Relaxed structures: P2/c ScNbO4(010) on Fm-3m BaTe(100)

1 cell of ScNbO4(010) on 1 of BaTe(100), with [001] along [011]; the film is strained by +3.2% and −2.6% in the plane and −0.7% along its normal. The learned potential PET-MAD placed the film on the substrate, for up to three pairs of terminations. DFT then relaxed up to 6 Å on each side of the interface, with the rest of the substrate held and the rest of the film rigid, and the same atoms of each slab alone.

The interface (6 Ba, 8 Nb, 32 O, 8 Sc and 6 Te atoms), relaxed in r2SCAN+rVV10:
60
Lattice="4.9642 0 0 0 4.9642 0 0 0 56" pbc="T T F"
Te 0.005 0.005 7.359
Ba 2.488 2.485 7.438
Ba 0.006 0.006 10.839
Te 2.486 2.489 10.86
Te 0 0 14.361
Ba 2.482 2.482 14.361
Ba 0 0 17.872
Te 2.482 2.482 17.872
Ba 2.479 2.479 21.354
Te 4.961 4.961 21.39
Te 2.476 2.476 24.796
Ba 4.959 4.958 24.958
O 0.861 1.147 27.387
O 4.091 3.803 27.387
Sc 2.476 2.475 27.805
Nb 4.958 4.957 28.547
O 3.38 1.119 28.982
O 1.573 3.831 28.981
O 0.915 1.056 30.202
O 4.037 3.896 30.202
Nb 2.476 4.958 30.681
Sc 4.958 2.476 31.361
O 3.269 1.297 31.786
O 1.684 3.654 31.785
O 0.791 1.299 33.038
O 4.162 3.653 33.039
Sc 2.475 2.475 33.474
Nb 4.956 4.959 34.143
O 3.409 1.073 34.656
O 1.544 3.882 34.654
O 0.925 1.072 35.801
O 4.026 3.881 35.803
Nb 2.473 4.957 36.314
Sc 4.955 2.474 36.984
O 3.272 1.298 37.419
O 1.679 3.652 37.418
O 0.791 1.299 38.67
O 4.162 3.653 38.671
Sc 2.475 2.475 39.106
Nb 4.956 4.959 39.775
O 3.409 1.073 40.288
O 1.544 3.882 40.286
O 0.925 1.072 41.433
O 4.026 3.881 41.435
Nb 2.473 4.957 41.946
Sc 4.955 2.474 42.616
O 1.679 3.652 43.05
O 3.272 1.298 43.051
O 0.798 1.294 44.273
O 4.152 3.656 44.276
Sc 2.474 2.475 44.742
Nb 4.956 4.96 45.364
O 3.443 1.085 45.913
O 1.507 3.866 45.913
O 0.971 1.106 47.031
O 3.978 3.839 47.035
Nb 2.474 4.954 47.63
Sc 4.955 2.47 48.033
O 3.455 1.176 48.671
O 1.49 3.772 48.671

The slab of Fm-3m BaTe(100) alone (6 Ba and 6 Te atoms), relaxed in r2SCAN+rVV10:
12
Lattice="4.9642 0 0 0 4.9642 0 0 0 30.72" pbc="T T F"
Te 0.005 0.005 6.603
Ba 2.488 2.485 6.683
Ba 0.006 0.006 10.084
Te 2.486 2.489 10.104
Te 0 0 13.606
Ba 2.482 2.482 13.606
Ba 0 0 17.116
Te 2.482 2.482 17.116
Ba 2.477 2.478 20.635
Te 4.959 4.962 20.62
Ba 0 4.959 24.04
Te 2.48 2.479 24.117

The strained slab of P2/c ScNbO4(010) alone (8 Nb, 32 O and 8 Sc atoms), relaxed in r2SCAN+rVV10:
48
Lattice="4.9642 0 0 0 4.9642 0 0 0 34.56" pbc="T T F"
O 0.965 1.18 6.649
O 3.984 3.769 6.651
Sc 2.472 2.474 7.275
Nb 4.957 4.957 7.691
O 3.446 1.109 8.284
O 1.505 3.844 8.285
O 0.957 1.086 9.412
O 3.998 3.872 9.414
Nb 2.477 4.962 9.951
Sc 4.961 2.48 10.58
O 3.283 1.3 11.043
O 1.674 3.658 11.043
O 0.794 1.303 12.274
O 4.165 3.657 12.275
Sc 2.478 2.478 12.71
Nb 4.959 4.963 13.379
O 3.412 1.077 13.892
O 1.548 3.885 13.89
O 0.928 1.075 15.037
O 4.029 3.884 15.039
Nb 2.476 4.961 15.55
Sc 4.958 2.478 16.22
O 3.276 1.302 16.655
O 1.683 3.656 16.654
O 0.794 1.303 17.906
O 4.165 3.657 17.907
Sc 2.478 2.478 18.341
Nb 4.959 4.963 19.011
O 3.412 1.077 19.524
O 1.548 3.885 19.522
O 0.928 1.075 20.669
O 4.029 3.884 20.671
Nb 2.476 4.961 21.182
Sc 4.958 2.478 21.852
O 3.276 1.302 22.287
O 1.683 3.656 22.285
O 0.801 1.298 23.509
O 4.155 3.66 23.511
Sc 2.478 2.478 23.978
Nb 4.959 4.963 24.599
O 3.446 1.089 25.149
O 1.51 3.87 25.149
O 0.974 1.11 26.267
O 3.981 3.843 26.271
Nb 2.477 4.957 26.866
Sc 4.958 2.474 27.268
O 3.458 1.18 27.907
O 1.493 3.776 27.907
